Relaxed point defects in IrSeSn (Pbca)

Each is one defect in a periodic cell, named by the atoms that it adds and removes. Nearby atoms may have rearranged, and its site needn't be the most stable one. Unless it was free, the lattice is the bulk crystal's, which may come from another functional.

Ir in place of one Se atom (Ir33Se31Sn32, charge +1), loosely relaxed in r2SCAN:
96
Lattice="0 12.765 0 -11.8586 6.3825 0 0 6.3825 12.7372" pbc="T T T"
Sn -2.184 4.044 0.086
Sn -3.741 7.228 0.079
Sn -2.179 10.42 0.087
Sn -3.746 13.614 0.083
Ir -10.574 6.342 0.69
Ir -7.185 9.539 0.703
Ir -10.583 12.736 0.675
Ir -7.189 15.926 0.707
Se -5.082 4.048 1.602
Se -6.724 7.227 1.59
Se -0.81 7.253 1.585
Se -11.002 10.411 1.571
Se -5.086 10.43 1.602
Se -6.758 13.621 1.592
Se -0.814 13.611 1.603
Se -11.012 16.808 1.586
Ir -1.239 3.161 2.495
Ir -4.622 6.355 2.492
Ir -1.256 9.54 2.496
Ir -4.645 12.738 2.484
Sn -9.636 7.198 3.087
Sn -8.085 10.424 3.094
Sn -9.714 13.593 3.145
Sn -8.099 16.805 3.103
Sn -2.069 5.551 3.297
Sn -3.74 8.732 3.277
Sn -2.169 11.917 3.264
Sn -3.74 15.117 3.268
Ir -7.171 6.404 3.885
Ir -10.558 9.578 3.876
Ir -7.181 12.798 3.883
Ir -10.583 16.014 3.889
Ir -11.1 11.892 4.551
Se -5.08 5.526 4.795
Se -6.763 8.721 4.767
Se -0.827 8.735 4.808
Se -5.09 11.921 4.786
Se -6.758 15.106 4.769
Se -0.835 15.083 4.786
Se -11.018 18.305 4.775
Ir -1.275 6.443 5.746
Ir -4.677 9.612 5.673
Ir -1.267 12.791 5.673
Ir -4.661 15.981 5.671
Sn -8.169 11.897 6.217
Sn -9.68 8.717 6.297
Sn -9.673 15.11 6.284
Sn -8.101 18.297 6.293
Sn -3.775 7.253 6.463
Sn -2.194 10.429 6.462
Sn -3.753 13.61 6.455
Sn -2.198 16.806 6.463
Ir -10.666 12.735 6.968
Ir -7.219 9.548 7.063
Ir -7.199 15.921 7.071
Ir -10.59 19.115 7.077
Se -11.071 10.437 7.929
Se -6.781 13.603 7.936
Se -0.851 7.242 8.027
Se -5.115 10.428 7.968
Se -0.837 13.612 7.973
Se -11.028 16.809 7.956
Se -5.103 16.804 7.974
Se -6.763 20.005 7.957
Ir -4.671 12.733 8.847
Ir -1.271 9.554 8.864
Ir -1.283 15.922 8.854
Ir -4.661 19.118 8.861
Sn -9.694 13.614 9.447
Sn -8.12 10.424 9.47
Sn -8.111 16.804 9.476
Sn -9.677 20.001 9.475
Sn -3.755 8.732 9.639
Sn -2.193 11.924 9.637
Sn -3.761 15.101 9.636
Sn -2.198 18.283 9.664
Ir -7.203 12.792 10.242
Ir -10.6 22.381 10.243
Ir -10.601 15.987 10.251
Ir -7.192 19.179 10.253
Se -11.025 11.917 11.13
Se -5.102 11.915 11.15
Se -6.76 15.1 11.136
Se -11.023 18.291 11.134
Se -6.761 21.49 11.139
Se -0.837 8.723 11.165
Se -0.831 15.101 11.151
Se -5.101 18.294 11.159
Ir -4.662 9.603 12.04
Ir -1.264 12.79 12.035
Ir -4.661 15.984 12.04
Ir -1.264 19.173 12.048
Sn -9.656 15.091 12.633
Sn -8.094 11.912 12.653
Sn -8.101 18.301 12.66
Sn -9.67 21.493 12.653

Ir in place of one Se atom (Ir33Se31Sn32, charge -1), relaxed in r2SCAN:
96
Lattice="0 12.765 0 -11.8586 6.3825 0 0 6.3825 12.7372" pbc="T T T"
Sn -2.189 4.05 0.087
Sn -3.747 7.233 0.074
Sn -2.187 10.423 0.074
Sn -3.756 13.616 0.07
Ir -10.59 6.337 0.677
Ir -7.198 9.546 0.689
Ir -10.595 12.741 0.671
Ir -7.199 15.933 0.698
Se -5.089 4.049 1.592
Se -6.749 7.232 1.577
Se -0.823 7.243 1.589
Se -11.02 10.422 1.574
Se -5.093 10.431 1.589
Se -6.774 13.623 1.59
Se -0.827 13.613 1.587
Se -11.026 16.803 1.574
Ir -1.259 3.171 2.484
Ir -4.64 6.354 2.475
Ir -1.273 9.549 2.477
Ir -4.642 12.74 2.471
Sn -9.651 7.179 3.064
Sn -8.101 10.414 3.086
Sn -9.729 13.591 3.129
Sn -8.113 16.793 3.101
Sn -2.099 5.56 3.319
Sn -3.746 8.728 3.261
Sn -2.18 11.923 3.254
Sn -3.739 15.118 3.256
Ir -10.556 9.53 3.844
Ir -7.185 6.401 3.875
Ir -7.188 12.797 3.872
Ir -10.598 16.012 3.884
Ir -10.835 11.866 4.684
Se -5.077 5.526 4.773
Se -6.77 8.717 4.758
Se -0.837 8.716 4.786
Se -5.105 11.921 4.779
Se -6.767 15.1 4.767
Se -0.825 15.084 4.772
Se -11.026 18.297 4.772
Ir -1.255 6.445 5.693
Ir -4.681 9.608 5.661
Ir -1.275 12.788 5.661
Ir -4.66 15.984 5.657
Sn -8.283 11.889 6.188
Sn -9.689 8.723 6.288
Sn -9.701 15.11 6.287
Sn -8.11 18.303 6.28
Sn -3.744 7.244 6.442
Sn -2.195 10.419 6.44
Sn -3.756 13.612 6.439
Sn -2.164 16.822 6.439
Ir -7.233 9.555 7.047
Ir -10.647 12.771 7.1
Ir -7.207 15.926 7.065
Ir -10.598 19.12 7.074
Se -11.045 10.433 7.941
Se -6.785 13.6 7.921
Se -6.769 20.012 7.944
Se -0.866 7.251 8
Se -5.127 10.439 7.952
Se -0.843 13.621 7.96
Se -11.042 16.817 7.957
Se -5.104 16.813 7.954
Ir -4.674 12.748 8.841
Ir -1.283 15.927 8.843
Ir -4.673 19.123 8.842
Ir -1.288 9.564 8.857
Sn -8.128 10.436 9.45
Sn -9.683 13.629 9.474
Sn -8.122 16.81 9.463
Sn -9.684 20.002 9.472
Sn -3.768 8.74 9.62
Sn -2.197 11.931 9.625
Sn -3.759 15.116 9.618
Sn -2.194 18.305 9.627
Ir -7.203 12.802 10.239
Ir -7.207 19.182 10.247
Ir -10.603 22.373 10.249
Ir -10.604 15.997 10.256
Se -11.033 11.916 11.121
Se -5.101 11.92 11.141
Se -6.767 15.109 11.123
Se -0.843 15.111 11.146
Se -11.033 18.301 11.128
Se -5.103 18.299 11.14
Se -6.772 21.496 11.128
Se -0.849 8.731 11.154
Ir -4.669 9.606 12.029
Ir -1.277 12.801 12.025
Ir -4.667 15.986 12.026
Ir -1.278 19.176 12.028
Sn -8.105 11.919 12.643
Sn -9.676 15.099 12.64
Sn -9.677 21.493 12.65
Sn -8.112 18.308 12.653

Ir in place of one Se atom (Ir33Se31Sn32, charge -2, atomic moments summing to 1 μB), loosely relaxed in r2SCAN:
96
Lattice="0 12.765 0 -11.8586 6.3825 0 0 6.3825 12.7372" pbc="T T T"
Sn -2.189 4.043 0.076
Sn -3.744 7.232 0.074
Sn -2.184 10.424 0.07
Sn -3.753 13.613 0.066
Ir -10.59 6.335 0.685
Ir -7.199 9.55 0.69
Ir -10.597 12.74 0.668
Ir -7.2 15.934 0.693
Se -5.091 4.046 1.589
Se -6.756 7.233 1.575
Se -0.827 7.24 1.579
Se -11.027 10.426 1.574
Se -5.089 10.43 1.59
Se -6.774 13.625 1.583
Se -0.833 13.602 1.586
Se -11.021 16.798 1.583
Ir -1.27 3.156 2.461
Ir -4.646 6.35 2.468
Ir -1.273 9.547 2.473
Ir -4.636 12.739 2.461
Sn -9.662 7.187 3.075
Sn -8.123 10.422 3.085
Sn -9.745 13.563 3.148
Sn -8.118 16.783 3.102
Sn -3.739 15.114 3.249
Sn -2.088 5.538 3.293
Sn -3.745 8.719 3.262
Sn -2.184 11.917 3.25
Ir -10.591 9.539 3.835
Ir -7.197 6.397 3.869
Ir -7.177 12.801 3.855
Ir -10.602 15.994 3.897
Se -5.086 5.524 4.765
Se -6.778 8.716 4.75
Se -0.851 8.698 4.78
Ir -10.775 11.894 4.804
Se -5.114 11.924 4.777
Se -6.77 15.094 4.766
Se -0.835 15.087 4.767
Se -11.031 18.287 4.775
Ir -1.345 6.441 5.643
Ir -4.688 9.608 5.655
Ir -1.28 12.786 5.658
Ir -4.662 15.98 5.651
Sn -8.289 11.879 6.169
Sn -9.7 8.741 6.275
Sn -9.694 15.108 6.313
Sn -8.114 18.305 6.279
Sn -3.756 7.243 6.436
Sn -2.196 10.411 6.435
Sn -3.76 13.611 6.436
Sn -2.172 16.826 6.429
Ir -7.231 9.554 7.04
Ir -7.203 15.932 7.065
Ir -10.599 19.129 7.071
Ir -10.564 12.793 7.224
Se -5.128 10.44 7.947
Se -6.779 13.601 7.923
Se -5.097 16.814 7.949
Se -6.77 20.012 7.94
Se -0.851 7.238 7.968
Se -11.028 10.452 7.96
Se -0.843 13.628 7.955
Se -11.043 16.823 7.962
Ir -4.668 12.75 8.843
Ir -1.278 15.936 8.836
Ir -4.676 19.125 8.84
Ir -1.289 9.565 8.852
Sn -8.126 10.444 9.443
Sn -9.658 13.644 9.524
Sn -8.12 16.81 9.461
Sn -9.681 20.004 9.468
Sn -3.765 8.74 9.613
Sn -2.193 11.93 9.618
Sn -3.751 15.122 9.615
Sn -2.178 18.326 9.605
Ir -7.189 12.806 10.248
Ir -7.208 19.179 10.246
Ir -10.601 16.004 10.267
Ir -10.598 22.368 10.257
Se -0.848 8.727 11.145
Se -11.028 11.911 11.132
Se -5.091 11.918 11.142
Se -6.76 15.113 11.125
Se -0.844 15.111 11.142
Se -11.031 18.305 11.125
Se -5.098 18.298 11.136
Se -6.773 21.495 11.123
Ir -4.669 9.603 12.025
Ir -1.278 12.8 12.017
Ir -4.66 15.985 12.025
Ir -1.277 19.174 12.023
Sn -8.105 11.921 12.646
Sn -9.681 15.107 12.656
Sn -8.113 18.313 12.653
Sn -9.675 21.489 12.66

Se in place of one Sn atom (Ir32Se33Sn31, charge -2), loosely relaxed in r2SCAN:
96
Lattice="0 12.765 0 -11.8586 6.3825 0 0 6.3825 12.7372" pbc="T T T"
Sn -2.221 4.042 0.044
Sn -9.717 8.784 0.002
Sn -3.758 7.219 0.058
Sn -2.189 10.416 0.063
Sn -3.757 13.629 0.054
Ir -10.595 6.389 0.726
Ir -7.19 9.537 0.701
Ir -10.58 12.729 0.737
Ir -7.227 15.924 0.695
Se -5.134 4.039 1.575
Se -6.769 7.236 1.593
Se -0.829 7.221 1.591
Se -5.08 10.412 1.574
Se -6.76 13.605 1.592
Se -0.89 13.648 1.573
Se -11.01 16.833 1.589
Se -11.048 10.359 1.793
Ir -1.48 3.143 2.371
Ir -4.665 6.353 2.45
Ir -1.234 9.538 2.45
Ir -4.663 12.726 2.456
Sn -9.621 7.23 3.14
Sn -9.625 13.585 3.115
Sn -8.088 16.803 3.115
Sn -2.203 5.513 3.231
Sn -3.704 8.702 3.216
Sn -7.97 10.361 3.19
Sn -2.162 11.916 3.248
Sn -3.797 15.093 3.24
Ir -7.168 6.391 3.89
Ir -7.144 12.769 3.912
Ir -10.555 15.971 3.876
Ir -10.312 9.581 4.11
Se -0.794 8.701 4.75
Se -0.764 15.144 4.707
Se -5.066 5.518 4.763
Se -10.95 11.9 4.796
Se -5.005 11.871 4.755
Se -6.749 15.09 4.778
Se -11.007 18.307 4.769
Se -6.66 8.731 4.869
Ir -4.412 9.603 5.548
Ir -1.235 6.376 5.633
Ir -1.228 12.805 5.654
Ir -4.666 15.971 5.668
Sn -8.123 11.904 6.296
Sn -9.675 15.12 6.295
Sn -8.09 18.314 6.275
Sn -3.701 7.232 6.4
Se -9.703 8.741 6.369
Sn -2.117 10.442 6.412
Sn -3.734 13.594 6.424
Sn -2.145 16.753 6.359
Ir -10.6 12.733 7.098
Ir -7.214 15.928 7.082
Ir -10.556 19.221 7.082
Ir -7.517 9.487 7.192
Se -5.24 10.358 7.833
Se -0.855 7.251 7.934
Se -0.871 13.623 7.946
Se -5.096 16.816 7.946
Se -11.068 10.455 8.003
Se -6.78 13.607 7.954
Se -11.02 16.879 7.954
Se -6.827 19.999 7.981
Ir -1.265 9.575 8.833
Ir -4.681 12.725 8.825
Ir -1.283 15.929 8.816
Ir -4.676 19.138 8.809
Sn -8.153 10.433 9.541
Sn -9.682 13.63 9.495
Sn -8.117 16.791 9.488
Sn -9.68 20 9.533
Sn -3.813 8.781 9.55
Sn -2.215 11.916 9.623
Sn -3.771 15.099 9.604
Sn -2.207 18.316 9.602
Ir -7.215 12.791 10.267
Ir -10.6 16.005 10.268
Ir -7.214 19.15 10.275
Ir -10.623 22.38 10.266
Se -0.862 8.724 11.124
Se -5.11 11.904 11.124
Se -6.781 15.094 11.139
Se -0.858 15.098 11.14
Se -5.096 18.298 11.131
Se -6.801 21.468 11.144
Se -11.029 11.934 11.154
Se -11.029 18.287 11.179
Ir -4.698 9.605 11.994
Ir -1.281 12.788 12.019
Ir -4.667 15.975 12.003
Ir -1.282 19.168 12.007
Sn -8.124 11.934 12.675
Sn -8.119 18.282 12.693
Sn -9.7 21.487 12.681

Se in place of one Ir atom (Ir31Se33Sn32, charge +1), relaxed in r2SCAN:
96
Lattice="0 12.765 0 -11.8586 6.3825 0 0 6.3825 12.7372" pbc="T T T"
Sn -2.188 4.021 0.069
Sn -3.809 7.226 0.079
Sn -2.188 10.406 0.06
Sn -3.735 13.617 0.083
Ir -10.59 6.345 0.69
Ir -7.187 9.533 0.723
Ir -7.151 15.98 0.712
Se -9.952 13.103 0.822
Se -0.952 7.218 1.482
Se -5.057 4.058 1.602
Se -6.77 7.245 1.61
Se -11.06 10.355 1.618
Se -5.073 10.415 1.607
Se -0.841 13.586 1.594
Se -6.684 13.652 1.605
Se -11.037 16.823 1.607
Ir -1.284 3.114 2.485
Ir -4.682 6.349 2.492
Ir -1.283 9.507 2.457
Ir -4.635 12.727 2.5
Sn -9.685 7.207 3.107
Sn -8.119 10.407 3.122
Sn -8.09 16.813 3.115
Sn -2.174 5.535 3.223
Sn -3.756 8.705 3.272
Sn -2.171 11.889 3.259
Sn -3.744 15.1 3.279
Sn -9.567 13.681 3.382
Ir -7.205 6.411 3.901
Ir -10.602 9.556 3.892
Ir -7.165 12.78 3.906
Ir -10.597 15.993 3.899
Se -11.053 11.879 4.749
Se -5.095 5.527 4.787
Se -6.768 8.713 4.775
Se -0.852 8.71 4.761
Se -5.068 11.897 4.789
Se -6.743 15.105 4.78
Se -0.846 15.076 4.786
Se -11.031 18.286 4.773
Ir -1.267 6.405 5.643
Ir -4.664 9.595 5.665
Ir -1.273 12.78 5.661
Ir -4.661 15.987 5.674
Sn -9.678 8.706 6.297
Sn -8.104 11.909 6.302
Sn -9.69 15.126 6.34
Sn -8.121 18.299 6.297
Sn -3.751 7.222 6.443
Sn -2.188 10.406 6.43
Sn -3.748 13.61 6.449
Sn -2.183 16.797 6.435
Ir -7.2 9.536 7.069
Ir -10.591 12.722 7.054
Ir -7.206 15.93 7.076
Ir -10.6 19.104 7.073
Se -0.838 7.219 7.945
Se -11.032 10.408 7.938
Se -6.773 13.62 7.944
Se -11.052 16.804 7.947
Se -6.775 20.001 7.946
Se -5.104 10.424 7.961
Se -0.848 13.607 7.954
Se -5.107 16.81 7.968
Ir -1.29 9.516 8.819
Ir -4.683 12.733 8.837
Ir -1.273 15.921 8.843
Ir -4.677 19.118 8.846
Sn -8.123 10.424 9.45
Sn -9.689 13.616 9.464
Sn -8.14 16.808 9.47
Sn -9.738 19.949 9.516
Sn -3.756 8.722 9.621
Sn -2.212 11.883 9.584
Sn -3.761 15.099 9.627
Sn -2.179 18.295 9.614
Ir -7.214 12.793 10.239
Ir -10.62 15.99 10.235
Ir -7.208 19.188 10.24
Ir -10.611 22.361 10.248
Se -0.847 8.711 11.137
Se -11.04 11.926 11.12
Se -5.112 11.908 11.135
Se -6.782 15.104 11.137
Se -0.871 15.074 11.132
Se -11.183 18.279 11.093
Se -5.064 18.297 11.129
Se -6.749 21.504 11.124
Ir -4.659 9.598 12.029
Ir -1.396 12.775 11.971
Ir -4.681 15.984 12.033
Ir -1.271 19.166 12.027
Sn -7.817 18.282 12.621
Sn -9.559 21.835 12.578
Sn -8.081 11.989 12.659
Sn -9.713 15.138 12.674

Se in place of one Ir atom (Ir31Se33Sn32, charge +3), relaxed in r2SCAN:
96
Lattice="0 12.765 0 -11.8586 6.3825 0 0 6.3825 12.7372" pbc="T T T"
Sn -2.186 10.42 0.046
Sn -2.198 4.017 0.064
Sn -3.834 7.225 0.066
Sn -3.754 13.618 0.076
Ir -10.593 6.364 0.685
Ir -7.199 9.543 0.719
Ir -7.172 15.974 0.717
Se -10.058 13.131 0.885
Se -1.075 7.264 1.51
Se -5.072 4.057 1.594
Se -6.781 7.257 1.61
Se -11.07 10.346 1.618
Se -5.077 10.414 1.597
Se -6.719 13.645 1.609
Se -0.843 13.598 1.581
Se -11.02 16.871 1.618
Ir -1.234 9.506 2.43
Ir -1.293 3.107 2.481
Ir -4.687 6.344 2.48
Ir -4.655 12.718 2.486
Sn -9.683 7.22 3.103
Sn -8.122 10.411 3.124
Sn -8.091 16.819 3.121
Sn -2.216 5.502 3.258
Sn -3.773 8.707 3.274
Sn -2.196 11.915 3.264
Sn -3.775 15.092 3.278
Sn -9.568 13.695 3.406
Ir -7.203 6.417 3.895
Ir -10.606 9.562 3.89
Ir -7.165 12.783 3.905
Ir -10.603 16.01 3.908
Se -11.049 11.88 4.746
Se -5.105 5.527 4.786
Se -6.77 8.714 4.774
Se -0.844 8.711 4.758
Se -5.078 11.896 4.791
Se -6.743 15.108 4.779
Se -0.845 15.078 4.787
Se -11.031 18.297 4.771
Ir -1.267 6.398 5.644
Ir -4.662 9.593 5.666
Ir -1.277 12.777 5.656
Ir -4.661 15.989 5.67
Sn -9.676 8.707 6.3
Sn -8.098 11.908 6.297
Sn -9.679 15.126 6.344
Sn -8.121 18.299 6.294
Sn -3.756 7.219 6.449
Sn -2.189 10.401 6.417
Sn -3.755 13.612 6.448
Sn -2.182 16.794 6.44
Ir -7.193 9.536 7.066
Ir -10.593 12.725 7.052
Ir -7.2 15.93 7.074
Ir -10.605 19.106 7.061
Se -0.846 7.216 7.939
Se -11.034 10.42 7.941
Se -6.768 13.621 7.944
Se -0.844 13.612 7.946
Se -11.053 16.803 7.923
Se -6.778 20 7.945
Se -5.103 10.424 7.959
Se -5.106 16.812 7.967
Ir -1.287 9.505 8.811
Ir -4.675 12.74 8.845
Ir -4.689 19.114 8.85
Ir -1.271 15.919 8.853
Sn -8.115 10.431 9.448
Sn -2.209 11.869 9.528
Sn -9.686 13.619 9.466
Sn -8.148 16.808 9.458
Sn -9.735 19.97 9.493
Sn -3.762 8.715 9.619
Sn -3.76 15.11 9.626
Sn -2.189 18.294 9.618
Ir -7.207 12.8 10.24
Ir -10.644 15.991 10.212
Ir -7.229 19.191 10.242
Ir -10.61 22.377 10.243
Se -11.221 18.267 11.014
Se -0.859 8.711 11.132
Se -11.042 11.941 11.118
Se -5.115 11.904 11.136
Se -6.785 15.113 11.132
Se -0.85 15.084 11.144
Se -5.082 18.297 11.129
Se -6.759 21.502 11.126
Ir -4.674 9.603 12.028
Ir -1.353 12.785 11.999
Ir -4.682 15.99 12.028
Ir -1.277 19.178 12.025
Sn -7.868 18.28 12.612
Sn -9.578 21.829 12.577
Sn -8.084 11.993 12.658
Sn -9.721 15.148 12.655

Se in place of one Ir atom (Ir31Se33Sn32, charge -1), relaxed in r2SCAN:
96
Lattice="0 12.765 0 -11.8586 6.3825 0 0 6.3825 12.7372" pbc="T T T"
Sn -2.187 4.046 0.058
Sn -3.756 7.235 0.093
Sn -2.193 10.395 0.066
Sn -3.744 13.62 0.076
Ir -10.597 6.341 0.693
Ir -7.205 9.548 0.7
Ir -7.162 15.983 0.706
Se -9.999 13.083 0.837
Se -5.068 4.068 1.593
Se -0.862 7.206 1.597
Se -6.776 7.255 1.597
Se -11.072 10.351 1.6
Se -5.096 10.427 1.6
Se -6.71 13.643 1.583
Se -0.851 13.595 1.59
Se -11.063 16.816 1.613
Ir -1.294 3.121 2.482
Ir -4.696 6.361 2.491
Ir -1.312 9.547 2.484
Ir -4.651 12.741 2.491
Sn -9.694 7.215 3.102
Sn -8.134 10.423 3.104
Sn -8.108 16.819 3.107
Sn -2.172 5.565 3.206
Sn -3.766 8.719 3.264
Sn -2.187 11.91 3.261
Sn -3.757 15.114 3.266
Sn -9.607 13.696 3.359
Ir -7.22 6.418 3.892
Ir -10.608 9.565 3.886
Ir -7.186 12.791 3.9
Ir -10.612 16.014 3.914
Se -11.057 11.898 4.746
Se -5.103 5.534 4.779
Se -6.78 8.726 4.764
Se -0.866 8.725 4.776
Se -5.079 11.907 4.78
Se -6.758 15.111 4.768
Se -0.856 15.089 4.782
Se -11.04 18.3 4.774
Ir -1.282 6.412 5.647
Ir -4.676 9.602 5.662
Ir -1.286 12.793 5.66
Ir -4.67 15.988 5.666
Sn -9.688 8.713 6.295
Sn -8.117 11.917 6.293
Sn -9.703 15.126 6.333
Sn -8.126 18.305 6.289
Sn -3.756 7.23 6.436
Sn -2.201 10.42 6.438
Sn -3.755 13.613 6.448
Sn -2.192 16.805 6.433
Ir -7.213 9.545 7.063
Ir -10.601 12.716 7.056
Ir -7.214 15.934 7.063
Ir -10.603 19.113 7.069
Se -11.038 10.406 7.944
Se -6.782 13.62 7.941
Se -11.054 16.806 7.947
Se -6.776 20.007 7.933
Se -0.841 7.218 7.954
Se -5.111 10.426 7.959
Se -0.852 13.612 7.956
Se -5.108 16.808 7.964
Ir -1.295 9.525 8.816
Ir -4.687 12.73 8.83
Ir -1.281 15.925 8.842
Ir -4.669 19.126 8.83
Sn -8.133 10.413 9.45
Sn -9.692 13.598 9.46
Sn -8.139 16.803 9.458
Sn -9.751 19.922 9.532
Sn -3.756 8.729 9.62
Sn -2.185 11.898 9.616
Sn -3.763 15.092 9.636
Sn -2.187 18.296 9.615
Ir -7.219 12.783 10.233
Ir -10.609 15.951 10.209
Ir -7.191 19.192 10.212
Ir -10.614 22.351 10.253
Se -0.84 8.714 11.132
Se -11.05 11.912 11.123
Se -5.109 11.914 11.134
Se -0.883 15.047 11.138
Se -6.778 15.098 11.127
Se -11.056 18.247 11.147
Se -5.078 18.301 11.125
Se -6.759 21.5 11.121
Ir -1.437 12.788 11.947
Ir -4.656 9.599 12.023
Ir -4.685 15.984 12.034
Ir -1.279 19.163 12.027
Sn -7.9 18.282 12.572
Sn -9.576 21.814 12.594
Sn -8.089 11.986 12.653
Sn -9.719 15.127 12.656

Se in place of one Ir atom (Ir31Se33Sn32, charge -3), relaxed in r2SCAN:
96
Lattice="0 12.765 0 -11.8586 6.3825 0 0 6.3825 12.7372" pbc="T T T"
Sn -2.225 4.064 0.024
Sn -3.76 7.231 0.09
Sn -2.204 10.401 0.063
Sn -3.76 13.636 0.081
Ir -10.613 6.374 0.72
Ir -7.203 9.544 0.691
Ir -7.202 15.987 0.691
Se -10.04 13.036 0.857
Se -5.115 4.073 1.576
Se -0.884 7.209 1.584
Se -6.792 7.253 1.598
Se -5.103 10.415 1.597
Se -6.732 13.641 1.578
Se -0.919 13.627 1.569
Se -11.072 16.838 1.622
Se -11.135 10.314 1.723
Ir -1.525 3.104 2.352
Ir -4.705 6.368 2.483
Ir -1.316 9.556 2.483
Ir -4.681 12.729 2.492
Sn -9.666 7.243 3.126
Sn -8.07 10.431 3.118
Sn -8.11 16.823 3.106
Sn -2.194 5.535 3.177
Sn -3.76 8.713 3.263
Sn -2.195 11.927 3.255
Sn -3.824 15.102 3.26
Sn -9.6 13.683 3.367
Ir -7.203 6.407 3.899
Ir -7.164 12.799 3.903
Ir -10.604 16.012 3.914
Ir -10.368 9.591 4.013
Se -0.784 15.131 4.693
Se -5.083 5.53 4.777
Se -6.733 8.717 4.782
Se -0.854 8.709 4.765
Se -10.986 11.866 4.772
Se -5.066 11.903 4.786
Se -6.749 15.123 4.771
Se -11.03 18.31 4.777
Ir -1.263 6.384 5.616
Ir -1.278 12.796 5.643
Ir -4.639 9.591 5.677
Ir -4.667 15.992 5.68
Sn -9.64 8.697 6.338
Sn -8.101 11.902 6.295
Sn -9.693 15.124 6.337
Sn -8.12 18.307 6.289
Sn -3.724 7.212 6.435
Sn -2.176 10.426 6.422
Sn -3.734 13.622 6.44
Sn -2.138 16.752 6.365
Ir -7.172 9.537 7.09
Ir -10.578 12.726 7.082
Ir -7.215 15.94 7.073
Ir -10.59 19.112 7.087
Se -0.835 7.207 7.939
Se -6.777 13.623 7.943
Se -0.845 13.616 7.936
Se -11.052 16.8 7.944
Se -6.76 20.001 7.936
Se -11.022 10.41 7.955
Se -5.08 10.433 7.965
Se -5.096 16.808 7.965
Ir -1.292 9.521 8.803
Ir -4.674 12.737 8.828
Ir -1.275 15.923 8.828
Ir -4.659 19.122 8.831
Sn -8.136 10.413 9.453
Sn -9.693 13.609 9.482
Sn -8.148 16.8 9.461
Sn -9.754 19.927 9.538
Sn -3.752 8.728 9.621
Sn -2.179 11.9 9.593
Sn -3.756 15.097 9.634
Sn -2.184 18.288 9.596
Ir -7.227 12.788 10.234
Ir -10.616 15.956 10.218
Ir -7.203 19.185 10.211
Ir -10.618 22.357 10.266
Se -0.858 8.715 11.121
Se -11.055 11.926 11.138
Se -5.123 11.918 11.13
Se -6.791 15.098 11.128
Se -0.891 15.058 11.134
Se -11.067 18.255 11.142
Se -5.084 18.298 11.125
Se -6.788 21.494 11.115
Ir -1.444 12.796 11.918
Ir -4.691 9.61 11.999
Ir -4.685 15.976 12.027
Ir -1.3 19.156 12.005
Sn -7.922 18.27 12.571
Sn -9.611 21.787 12.612
Sn -8.123 11.999 12.653
Sn -9.774 15.194 12.725

Se in place of one Ir atom (Ir31Se33Sn32, charge +2, atomic moments summing to 0.8 μB), relaxed in r2SCAN:
96
Lattice="0 12.765 0 -11.8586 6.3825 0 0 6.3825 12.7372" pbc="T T T"
Sn -2.191 4.018 0.068
Sn -3.819 7.225 0.075
Sn -2.185 10.412 0.057
Sn -3.742 13.615 0.081
Ir -10.588 6.353 0.687
Ir -7.188 9.537 0.721
Ir -7.157 15.975 0.715
Se -9.988 13.106 0.843
Se -1.005 7.236 1.495
Se -5.061 4.056 1.6
Se -6.771 7.25 1.61
Se -11.06 10.348 1.622
Se -5.072 10.413 1.605
Se -6.697 13.648 1.61
Se -0.838 13.59 1.589
Se -11.026 16.84 1.61
Ir -1.284 3.11 2.484
Ir -4.682 6.346 2.488
Ir -1.257 9.511 2.452
Ir -4.642 12.721 2.496
Sn -9.681 7.211 3.105
Sn -8.115 10.406 3.124
Sn -8.087 16.812 3.119
Sn -2.191 5.522 3.237
Sn -3.758 8.707 3.274
Sn -2.184 11.906 3.264
Sn -3.757 15.096 3.281
Sn -9.564 13.683 3.391
Ir -7.201 6.412 3.898
Ir -10.6 9.557 3.894
Ir -7.162 12.78 3.908
Ir -10.597 15.996 3.902
Se -11.047 11.877 4.75
Se -5.097 5.525 4.787
Se -6.767 8.711 4.776
Se -0.846 8.709 4.763
Se -5.071 11.893 4.792
Se -6.74 15.104 4.781
Se -0.842 15.076 4.789
Se -11.027 18.288 4.773
Ir -1.263 6.4 5.645
Ir -4.663 9.591 5.669
Ir -1.271 12.776 5.66
Ir -4.658 15.987 5.674
Sn -9.674 8.704 6.302
Sn -8.097 11.906 6.301
Sn -9.682 15.125 6.34
Sn -8.117 18.298 6.295
Sn -3.75 7.218 6.446
Sn -2.188 10.402 6.426
Sn -3.75 13.608 6.45
Sn -2.18 16.795 6.439
Ir -7.196 9.533 7.07
Ir -10.588 12.724 7.054
Ir -7.2 15.928 7.076
Ir -10.6 19.102 7.068
Se -0.838 7.217 7.943
Se -11.03 10.413 7.94
Se -6.768 13.619 7.945
Se -11.048 16.802 7.936
Se -6.772 19.999 7.946
Se -5.102 10.423 7.963
Se -0.842 13.608 7.952
Se -5.104 16.81 7.968
Ir -1.283 9.511 8.819
Ir -4.677 12.735 8.843
Ir -1.268 15.919 8.849
Ir -4.678 19.114 8.848
Sn -8.116 10.425 9.452
Sn -9.685 13.615 9.466
Sn -8.14 16.806 9.465
Sn -9.733 19.957 9.506
Sn -3.756 8.718 9.621
Sn -2.209 11.875 9.558
Sn -3.758 15.104 9.628
Sn -2.18 18.294 9.618
Ir -7.208 12.795 10.241
Ir -10.629 15.988 10.225
Ir -7.213 19.188 10.24
Ir -10.608 22.368 10.245
Se -0.85 8.709 11.137
Se -11.038 11.932 11.12
Se -5.112 11.905 11.138
Se -6.779 15.107 11.135
Se -0.859 15.08 11.139
Se -11.199 18.274 11.06
Se -5.069 18.296 11.129
Se -6.75 21.5 11.125
Ir -4.663 9.599 12.029
Ir -1.379 12.78 11.982
Ir -4.678 15.987 12.031
Ir -1.271 19.17 12.029
Sn -7.833 18.281 12.618
Sn -9.563 21.83 12.575
Sn -8.079 11.988 12.661
Sn -9.711 15.143 12.667
